Relaxed crystal structures

Y2Hf2N3 (C2/m), relaxed in r2SCAN:
{"group": "C2/m", "cell": {"a": 11.476, "b": 3.37, "c": 5.707, "beta": 106.08}, "sites": [["Y", "4i", 0.3819, 0, 0.1521], ["Hf", "4i", 0.1407, 0, 0.348], ["N", "2a", 0, 0, 0], ["N", "4i", 0.2521, 0, 0.7378]]}

Y2Hf2N3 (R-3m), relaxed in r2SCAN:
{"group": "R-3m", "cell": {"a": 3.333, "c": 32.677}, "sites": [["Y", "6c", 0, 0, 0.3763], ["Hf", "6c", 0, 0, 0.1255], ["N", "3a", 0, 0, 0], ["N", "6c", 0, 0, 0.2428]]}

ScHfN2 (R-3m), relaxed in r2SCAN:
{"group": "R-3m", "cell": {"a": 3.188, "c": 15.632}, "sites": [["Sc", "3a", 0, 0, 0], ["Hf", "3b", 0, 0, 0.5], ["N", "6c", 0, 0, 0.2484]]}

Hf3NiN (Cmcm), relaxed in r2SCAN:
{"group": "Cmcm", "cell": {"a": 3.26, "b": 10.968, "c": 8.652}, "sites": [["Hf", "4c", 0, 0.0634, 0.25], ["Hf", "8f", 0, 0.3671, 0.0618], ["Ni", "4c", 0, 0.7505, 0.25], ["N", "4a", 0, 0, 0]]}

Al2Hf5N3 (R-3m), relaxed in r2SCAN:
{"group": "R-3m", "cell": {"a": 3.175, "c": 50.824}, "sites": [["Al", "6c", 0, 0, 0.0964], ["Hf", "3a", 0, 0, 0], ["Hf", "6c", 0, 0, 0.1918], ["Hf", "6c", 0, 0, 0.2814], ["N", "3b", 0, 0, 0.5], ["N", "6c", 0, 0, 0.3585]]}

Hf2ZnN (P63/mmc), relaxed in r2SCAN:
{"group": "P6_3/mmc", "cell": {"a": 3.222, "c": 13.821}, "sites": [["Hf", "4f", "1/3", "2/3", 0.5894], ["Zn", "2c", "1/3", "2/3", 0.25], ["N", "2a", 0, 0, 0]]}

ScHfN2 (I41/amd), relaxed in r2SCAN:
{"group": "I4_1/amd", "origin": 1, "cell": {"a": 4.5, "c": 9.028}, "sites": [["Sc", "4a", 0, 0, 0], ["Hf", "4b", 0, 0, 0.5], ["N", "8e", 0, 0, 0.2514]]}
